Relaxed surfaces of WRh7 (Fm-3m)

Miller indices refer to the conventional cell with roughly a = 7.7 Å. A slab's termination, or an adsorbate's site, needn't be the most stable one. Unless it was free, the lattice is the bulk crystal's, which may come from another functional.

A (111) slab (14 Rh and 2 W atoms), relaxed in RPBE with the first 8 atoms held:
16
Lattice="5.4698 0 0 -2.7349 4.737 0 0 0 21.4391" pbc="T T F"
Rh 0 1.579 9.603
Rh 2.735 1.579 9.603
Rh -1.367 3.947 9.603
Rh 1.367 3.947 9.603
Rh 1.367 0.789 11.836
Rh 4.102 0.789 11.836
W 0 3.158 11.836
Rh 2.735 3.158 11.836
Rh 2.735 0.018 7.398
Rh 1.383 2.36 7.398
Rh 4.087 2.36 7.398
W 0 0 7.506
Rh 0 0 14.046
Rh -1.339 2.385 13.984
Rh 1.339 2.385 13.984
Rh 0 4.704 13.984

A (111) slab (14 Rh and 2 W atoms), relaxed in RPBE with the first 8 atoms held:
16
Lattice="5.4698 0 0 -2.7349 4.737 0 0 0 21.4391" pbc="T T F"
Rh 2.735 0.018 6.148
Rh 1.383 2.36 6.148
Rh 4.087 2.36 6.148
W 0 0 6.256
Rh 0 1.579 8.353
Rh 2.735 1.579 8.353
Rh -1.367 3.947 8.353
Rh 1.367 3.947 8.353
Rh 1.369 0.79 10.554
Rh 4.101 0.79 10.554
Rh 2.735 3.157 10.554
W 0 3.158 10.72
Rh 0 0 12.782
Rh -1.351 2.378 12.759
Rh 1.351 2.378 12.759
Rh 0 4.718 12.759

A (111) slab with H added as an adsorbate (1 H, 42 Rh and 6 W atoms), relaxed in RPBE with the first 24 atoms held:
49
Lattice="0 9.474 0 -8.2047 4.737 0 0 0 21.4391" pbc="T T F"
Rh 0 0 6.143
Rh -2.735 4.737 6.143
Rh -5.47 9.474 6.143
Rh -4.131 2.385 6.205
Rh -1.339 2.385 6.205
Rh -5.47 4.704 6.205
Rh 0 4.704 6.205
Rh -6.866 7.122 6.205
Rh -4.074 7.122 6.205
Rh -1.396 7.122 6.205
Rh -2.735 9.441 6.205
Rh -6.809 11.859 6.205
Rh -1.367 0.789 8.353
W -5.47 3.158 8.353
Rh -2.735 3.158 8.353
W 0 3.158 8.353
Rh -6.837 5.526 8.353
Rh -4.102 5.526 8.353
Rh -1.367 5.526 8.353
Rh -5.47 7.895 8.353
W -2.735 7.895 8.353
Rh 0 7.895 8.353
Rh -6.837 10.263 8.353
Rh -4.102 10.263 8.353
Rh -2.738 1.581 10.594
Rh -0.003 1.58 10.602
Rh -6.837 3.948 10.577
Rh -4.103 3.949 10.593
Rh -1.368 3.941 10.593
Rh -5.473 6.319 10.592
Rh -2.736 6.315 10.591
Rh -0.005 6.318 10.592
Rh -6.837 8.686 10.591
Rh -4.097 8.688 10.593
Rh -1.37 8.687 10.602
Rh -5.471 11.053 10.593
W -8.175 4.72 12.696
W -2.73 4.737 12.686
W -5.468 9.47 12.686
Rh -4.111 2.373 12.801
Rh -1.393 2.403 12.825
Rh -5.491 4.762 12.796
Rh -6.813 7.111 12.801
Rh -4.117 7.081 12.796
Rh -1.36 7.082 12.801
Rh -8.191 9.499 12.796
Rh -2.777 9.479 12.825
Rh -6.869 11.848 12.796
H -1.44 0.832 13.836

A (111) slab with H added as an adsorbate (1 H, 42 Rh and 6 W atoms), relaxed in RPBE with the first 24 atoms held:
49
Lattice="0 9.474 0 -8.2047 4.737 0 0 0 21.4391" pbc="T T F"
Rh -4.087 2.36 6.148
Rh -1.383 2.36 6.148
Rh -5.47 4.755 6.148
Rh 0 4.755 6.148
Rh -6.822 7.097 6.148
Rh -4.118 7.097 6.148
Rh -1.352 7.097 6.148
Rh -2.735 9.492 6.148
Rh -6.853 11.834 6.148
W 0 0 6.256
W -2.735 4.737 6.256
W -5.47 9.474 6.256
Rh -2.735 1.579 8.353
Rh 0 1.579 8.353
Rh -6.837 3.947 8.353
Rh -4.102 3.947 8.353
Rh -1.367 3.947 8.353
Rh -5.47 6.316 8.353
Rh -2.735 6.316 8.353
Rh 0 6.316 8.353
Rh -6.837 8.684 8.353
Rh -4.102 8.684 8.353
Rh -1.367 8.684 8.353
Rh -5.47 11.053 8.353
Rh -1.364 0.787 10.563
Rh -2.733 3.155 10.556
Rh -6.835 5.529 10.557
Rh -4.108 5.525 10.552
Rh -1.365 5.532 10.559
Rh -5.474 7.89 10.559
Rh -0.001 7.892 10.557
Rh -6.839 10.269 10.552
Rh -4.099 10.264 10.556
W -5.469 3.157 10.742
W -8.2 7.895 10.725
W -2.732 7.891 10.725
Rh -0.033 0.019 12.807
Rh -4.104 2.369 12.759
Rh -1.353 2.381 12.752
Rh -5.452 4.722 12.78
Rh -2.732 4.735 12.771
Rh -0.004 4.725 12.753
Rh -6.848 7.13 12.758
Rh -4.094 7.115 12.753
Rh -1.395 7.103 12.758
Rh -5.466 9.472 12.771
Rh -2.738 9.456 12.752
Rh -6.816 11.834 12.78
H -6.852 3.956 13.756

A (111) slab with H added as an adsorbate (1 H, 42 Rh and 6 W atoms), relaxed in RPBE with the first 24 atoms held:
49
Lattice="0 9.474 0 -8.2047 4.737 0 0 0 21.4391" pbc="T T F"
Rh 0 0 6.143
Rh -2.735 4.737 6.143
Rh -5.47 9.474 6.143
Rh -4.131 2.385 6.205
Rh -1.339 2.385 6.205
Rh -5.47 4.704 6.205
Rh 0 4.704 6.205
Rh -6.866 7.122 6.205
Rh -4.074 7.122 6.205
Rh -1.396 7.122 6.205
Rh -2.735 9.441 6.205
Rh -6.809 11.859 6.205
Rh -1.367 0.789 8.353
W -5.47 3.158 8.353
Rh -2.735 3.158 8.353
W 0 3.158 8.353
Rh -6.837 5.526 8.353
Rh -4.102 5.526 8.353
Rh -1.367 5.526 8.353
Rh -5.47 7.895 8.353
W -2.735 7.895 8.353
Rh 0 7.895 8.353
Rh -6.837 10.263 8.353
Rh -4.102 10.263 8.353
Rh -2.732 1.577 10.594
Rh -6.834 3.946 10.596
Rh -4.104 3.948 10.596
Rh -1.371 3.946 10.592
Rh -8.2 6.315 10.588
Rh -5.465 6.316 10.593
Rh -2.733 6.318 10.588
Rh -6.838 8.682 10.588
Rh -4.103 8.688 10.592
Rh -1.364 8.681 10.588
Rh -8.202 11.049 10.593
Rh -5.471 11.055 10.596
W -0.031 0.018 12.704
W -2.75 4.739 12.688
W -5.479 9.486 12.688
Rh -4.067 2.348 12.797
Rh -1.367 2.346 12.798
Rh -5.439 4.76 12.835
Rh -0.009 4.752 12.793
Rh -6.81 7.114 12.797
Rh -4.12 7.106 12.793
Rh -1.361 7.077 12.797
Rh -2.715 9.485 12.798
Rh -6.842 11.804 12.835
H -6.786 3.918 13.84

A (111) slab with H added as an adsorbate (1 H, 42 Rh and 6 W atoms), relaxed in RPBE with the first 24 atoms held:
49
Lattice="0 9.474 0 -8.2047 4.737 0 0 0 21.4391" pbc="T T F"
Rh -4.087 2.36 6.148
Rh -1.383 2.36 6.148
Rh -5.47 4.755 6.148
Rh 0 4.755 6.148
Rh -6.822 7.097 6.148
Rh -4.118 7.097 6.148
Rh -1.352 7.097 6.148
Rh -2.735 9.492 6.148
Rh -6.853 11.834 6.148
W 0 0 6.256
W -2.735 4.737 6.256
W -5.47 9.474 6.256
Rh -2.735 1.579 8.353
Rh 0 1.579 8.353
Rh -6.837 3.947 8.353
Rh -4.102 3.947 8.353
Rh -1.367 3.947 8.353
Rh -5.47 6.316 8.353
Rh -2.735 6.316 8.353
Rh 0 6.316 8.353
Rh -6.837 8.684 8.353
Rh -4.102 8.684 8.353
Rh -1.367 8.684 8.353
Rh -5.47 11.053 8.353
Rh -2.728 3.152 10.563
Rh -6.835 5.527 10.555
Rh -4.112 5.522 10.562
Rh -1.366 5.535 10.563
Rh -5.477 7.889 10.563
Rh 0 7.893 10.552
Rh -6.839 10.272 10.563
Rh -4.093 10.259 10.563
Rh -1.37 10.263 10.554
W -0.001 3.151 10.72
W -2.731 7.896 10.721
W -5.475 12.633 10.721
Rh -1.356 2.378 12.754
Rh -5.467 4.721 12.754
Rh -2.735 4.735 12.774
Rh 0 4.717 12.751
Rh -6.849 7.115 12.754
Rh -4.087 7.114 12.752
Rh -1.383 7.111 12.755
Rh -5.471 9.473 12.774
Rh -2.738 9.458 12.754
Rh -6.822 11.848 12.755
Rh -4.119 11.851 12.752
Rh -0.001 9.471 12.852
H -0.002 9.454 14.426

A (111) slab with CO added as an adsorbate (1 C, 1 O, 42 Rh and 6 W atoms), relaxed in RPBE with the first 24 atoms held:
50
Lattice="0 9.474 0 -8.2047 4.737 0 0 0 21.4391" pbc="T T F"
Rh -4.087 2.36 6.148
Rh -1.383 2.36 6.148
Rh -5.47 4.755 6.148
Rh 0 4.755 6.148
Rh -6.822 7.097 6.148
Rh -4.118 7.097 6.148
Rh -1.352 7.097 6.148
Rh -2.735 9.492 6.148
Rh -6.853 11.834 6.148
W 0 0 6.256
W -2.735 4.737 6.256
W -5.47 9.474 6.256
Rh -2.735 1.579 8.353
Rh 0 1.579 8.353
Rh -6.837 3.947 8.353
Rh -4.102 3.947 8.353
Rh -1.367 3.947 8.353
Rh -5.47 6.316 8.353
Rh -2.735 6.316 8.353
Rh 0 6.316 8.353
Rh -6.837 8.684 8.353
Rh -4.102 8.684 8.353
Rh -1.367 8.684 8.353
Rh -5.47 11.053 8.353
Rh -1.363 0.787 10.56
Rh -2.725 3.15 10.557
Rh -6.842 5.524 10.56
Rh -4.115 5.522 10.557
Rh -1.366 5.539 10.558
Rh -5.48 7.886 10.557
Rh 0 7.9 10.56
Rh -6.839 10.276 10.557
Rh -4.09 10.259 10.557
W 0 3.148 10.719
W -5.479 3.163 10.719
W -2.726 7.9 10.719
Rh -4.116 2.376 12.748
Rh 0 4.721 12.748
Rh -4.089 7.113 12.748
Rh -1.365 2.397 12.754
Rh -5.447 4.72 12.753
Rh -2.735 4.737 12.766
Rh -6.841 7.133 12.753
Rh -1.393 7.094 12.754
Rh -5.47 9.474 12.766
Rh -2.758 9.457 12.754
Rh -6.811 11.831 12.753
Rh -0.002 9.474 12.98
C -0.011 9.474 14.814
O -0.018 9.475 15.978

A (111) slab with CO added as an adsorbate (1 C, 1 O, 42 Rh and 6 W atoms), relaxed in RPBE with the first 24 atoms held:
50
Lattice="0 9.474 0 -8.2047 4.737 0 0 0 21.4391" pbc="T T F"
Rh -4.087 2.36 6.148
Rh -1.383 2.36 6.148
Rh -5.47 4.755 6.148
Rh 0 4.755 6.148
Rh -6.822 7.097 6.148
Rh -4.118 7.097 6.148
Rh -1.352 7.097 6.148
Rh -2.735 9.492 6.148
Rh -6.853 11.834 6.148
W 0 0 6.256
W -2.735 4.737 6.256
W -5.47 9.474 6.256
Rh -2.735 1.579 8.353
Rh 0 1.579 8.353
Rh -6.837 3.947 8.353
Rh -4.102 3.947 8.353
Rh -1.367 3.947 8.353
Rh -5.47 6.316 8.353
Rh -2.735 6.316 8.353
Rh 0 6.316 8.353
Rh -6.837 8.684 8.353
Rh -4.102 8.684 8.353
Rh -1.367 8.684 8.353
Rh -5.47 11.053 8.353
Rh -2.737 3.161 10.548
Rh -6.839 5.523 10.548
Rh -4.101 5.523 10.548
Rh -6.833 10.264 10.548
Rh -4.106 10.264 10.547
Rh -8.202 12.635 10.548
Rh -1.373 0.793 10.565
Rh -1.362 5.529 10.565
Rh -5.47 7.889 10.564
W -5.47 3.158 10.746
W 0 3.158 10.729
W -2.735 7.895 10.729
Rh -0.04 0.023 12.771
Rh -4.125 2.382 12.829
Rh -1.358 2.377 12.758
Rh -5.47 4.711 12.829
Rh -2.695 4.76 12.771
Rh -6.849 7.109 12.758
Rh -4.091 7.109 12.758
Rh -1.377 7.114 12.758
Rh -5.47 9.428 12.771
Rh -8.202 9.462 12.758
Rh -2.738 9.462 12.758
Rh -6.815 11.856 12.828
C -5.468 3.158 14.259
O -5.469 3.158 15.452

A (111) slab with CO added as an adsorbate (1 C, 1 O, 42 Rh and 6 W atoms), relaxed in RPBE with the first 24 atoms held:
50
Lattice="0 9.474 0 -8.2047 4.737 0 0 0 21.4391" pbc="T T F"
Rh 0 0 6.143
Rh -2.735 4.737 6.143
Rh -5.47 9.474 6.143
Rh -4.131 2.385 6.205
Rh -1.339 2.385 6.205
Rh -5.47 4.704 6.205
Rh 0 4.704 6.205
Rh -6.866 7.122 6.205
Rh -4.074 7.122 6.205
Rh -1.396 7.122 6.205
Rh -2.735 9.441 6.205
Rh -6.809 11.859 6.205
Rh -1.367 0.789 8.353
W -5.47 3.158 8.353
Rh -2.735 3.158 8.353
W 0 3.158 8.353
Rh -6.837 5.526 8.353
Rh -4.102 5.526 8.353
Rh -1.367 5.526 8.353
Rh -5.47 7.895 8.353
W -2.735 7.895 8.353
Rh 0 7.895 8.353
Rh -6.837 10.263 8.353
Rh -4.102 10.263 8.353
Rh -2.735 1.579 10.593
Rh -1.366 3.947 10.593
Rh -6.834 3.955 10.592
Rh -4.106 3.955 10.592
Rh -8.197 6.315 10.592
Rh -5.47 6.316 10.587
Rh -2.743 6.315 10.592
Rh 0 6.316 10.593
Rh -6.833 8.678 10.592
Rh -4.107 8.678 10.592
Rh -1.369 8.684 10.593
Rh -5.47 11.055 10.593
W -2.7 4.717 12.674
W -5.47 9.515 12.674
W -0.035 9.454 12.674
Rh -1.387 2.362 12.797
Rh -0.005 4.757 12.797
Rh -1.349 7.1 12.796
Rh -2.731 9.493 12.796
Rh -6.852 11.829 12.796
Rh -4.088 11.829 12.797
Rh -5.47 4.731 12.885
Rh -6.843 7.109 12.885
Rh -4.098 7.108 12.886
C -5.468 6.316 14.268
O -5.47 6.316 15.461

A (111) slab (42 Rh and 6 W atoms), relaxed in RPBE with the first 24 atoms held:
48
Lattice="0 9.474 0 -8.2047 4.737 0 0 0 21.4391" pbc="T T F"
Rh 0 0 6.143
Rh -2.735 4.737 6.143
Rh -5.47 9.474 6.143
Rh -4.131 2.385 6.205
Rh -1.339 2.385 6.205
Rh -5.47 4.704 6.205
Rh 0 4.704 6.205
Rh -6.866 7.122 6.205
Rh -4.074 7.122 6.205
Rh -1.396 7.122 6.205
Rh -2.735 9.441 6.205
Rh -6.809 11.859 6.205
Rh -1.367 0.789 8.353
W -5.47 3.158 8.353
Rh -2.735 3.158 8.353
W 0 3.158 8.353
Rh -6.837 5.526 8.353
Rh -4.102 5.526 8.353
Rh -1.367 5.526 8.353
Rh -5.47 7.895 8.353
W -2.735 7.895 8.353
Rh 0 7.895 8.353
Rh -6.837 10.263 8.353
Rh -4.102 10.263 8.353
Rh -2.735 1.579 10.596
Rh -6.838 3.949 10.594
Rh -4.102 3.949 10.594
Rh -1.368 3.948 10.593
Rh -8.204 6.314 10.594
Rh -5.47 6.316 10.595
Rh -2.736 6.314 10.594
Rh 0 6.316 10.596
Rh -6.835 8.684 10.594
Rh -4.105 8.684 10.594
Rh -1.368 8.684 10.593
Rh -5.47 11.053 10.593
W -2.733 4.736 12.688
W -5.47 9.476 12.688
W -0.002 9.473 12.688
Rh -4.086 2.359 12.802
Rh -1.384 2.359 12.802
Rh -5.47 4.756 12.8
Rh 0 4.756 12.802
Rh -6.822 7.096 12.799
Rh -4.119 7.096 12.8
Rh -1.352 7.096 12.802
Rh -2.735 9.493 12.802
Rh -6.854 11.833 12.802
